Relaxed structures from a DFT study of atomic N adsorbed on Al/Rh-terminated RhAl(110)

They can include metastable forms and reference structures, such as a clean host or a free molecule. Learned potentials proposed many of the starting structures, and made any amorphous part.

A slab (Al32NRh32), relaxed in rev-vdW-DF2 with the first 32 atoms held:
65
Lattice="10.3569 0 0 -3.4523 9.7646 0 0 0 20" pbc="T T F"
Rh 0.863 1.221 6
Al 3.452 1.221 6
Rh 6.042 1.221 6
Al 8.631 1.221 6
Al 0 3.662 6
Rh 2.589 3.662 6
Al 5.178 3.662 6
Rh 7.768 3.662 6
Rh -0.863 6.103 6
Al 1.726 6.103 6
Rh 4.315 6.103 6
Al 6.905 6.103 6
Al -1.726 8.544 6
Rh 0.863 8.544 6
Al 3.452 8.544 6
Rh 6.042 8.544 6
Al 0 0 8.114
Rh 2.589 0 8.114
Al 5.178 0 8.114
Rh 7.768 0 8.114
Rh -0.863 2.441 8.114
Al 1.726 2.441 8.114
Rh 4.315 2.441 8.114
Al 6.905 2.441 8.114
Al -1.726 4.882 8.114
Rh 0.863 4.882 8.114
Al 3.452 4.882 8.114
Rh 6.042 4.882 8.114
Rh -2.589 7.324 8.114
Al 0 7.324 8.114
Rh 2.589 7.324 8.114
Al 5.179 7.324 8.114
Rh 0.863 1.22 10.183
Al 3.453 1.206 10.246
Rh 6.041 1.221 10.176
Al 8.63 1.234 10.246
Rh 2.613 3.645 10.203
Al 0.01 3.671 10.234
Al 5.192 3.666 10.246
Rh 7.77 3.666 10.201
Rh -0.863 6.103 10.187
Al 1.721 6.09 10.234
Rh 4.315 6.103 10.183
Al 6.91 6.115 10.234
Al -1.737 8.535 10.234
Rh 0.86 8.54 10.201
Al 3.438 8.54 10.246
Rh 6.018 8.56 10.203
Rh 7.737 0.022 12.23
Rh 4.346 2.419 12.23
Rh -0.816 2.463 12.24
Rh 0.884 4.868 12.246
Rh 6.047 4.933 12.24
Rh 2.584 7.272 12.24
Rh 7.748 7.337 12.246
Rh -0.91 9.743 12.24
Al 1.769 2.445 12.432
Al 3.463 4.841 12.432
Al 5.169 7.364 12.432
Al 6.863 9.76 12.432
Al 7.057 2.654 12.546
Al -1.687 4.937 12.468
Al -0.038 7.268 12.468
Al 1.575 9.551 12.545
N 6.04 1.222 13.054

A slab (Al32NRh32), relaxed in rev-vdW-DF2 with the first 32 atoms held:
65
Lattice="10.3569 0 0 -3.4523 9.7646 0 0 0 20" pbc="T T F"
Rh 0.863 1.221 6
Al 3.452 1.221 6
Rh 6.042 1.221 6
Al 8.631 1.221 6
Al 0 3.662 6
Rh 2.589 3.662 6
Al 5.178 3.662 6
Rh 7.768 3.662 6
Rh -0.863 6.103 6
Al 1.726 6.103 6
Rh 4.315 6.103 6
Al 6.905 6.103 6
Al -1.726 8.544 6
Rh 0.863 8.544 6
Al 3.452 8.544 6
Rh 6.042 8.544 6
Al 0 0 8.114
Rh 2.589 0 8.114
Al 5.178 0 8.114
Rh 7.768 0 8.114
Rh -0.863 2.441 8.114
Al 1.726 2.441 8.114
Rh 4.315 2.441 8.114
Al 6.905 2.441 8.114
Al -1.726 4.882 8.114
Rh 0.863 4.882 8.114
Al 3.452 4.882 8.114
Rh 6.042 4.882 8.114
Rh -2.589 7.324 8.114
Al 0 7.324 8.114
Rh 2.589 7.324 8.114
Al 5.179 7.324 8.114
Rh 0.87 1.21 10.184
Rh 6.029 1.23 10.177
Al 8.636 1.215 10.224
Al 0.014 3.652 10.235
Rh 2.602 3.659 10.184
Al 5.176 3.665 10.242
Rh 7.756 3.656 10.188
Rh -0.861 6.115 10.188
Al 1.733 6.1 10.224
Rh 4.342 6.106 10.237
Al 6.914 6.096 10.219
Al -1.73 8.545 10.242
Rh 6.048 8.518 10.237
Rh 0.85 8.553 10.177
Al 3.451 1.221 10.258
Al 3.443 8.55 10.252
Rh 7.737 0.074 12.235
Rh -0.834 2.411 12.236
Rh 0.901 4.865 12.236
Rh 2.509 7.328 12.236
Rh 4.343 2.47 12.257
Rh 6.16 4.894 12.327
Rh 7.797 7.207 12.326
Rh -0.88 9.729 12.257
Al 5.163 0.011 12.419
Al 1.749 2.425 12.432
Al -1.599 4.792 12.382
Al 3.462 4.909 12.429
Al 6.882 9.747 12.429
Al 6.933 2.461 12.466
Al -0.008 7.29 12.466
Al 4.899 7.521 12.68
N 6.278 6.547 13.395
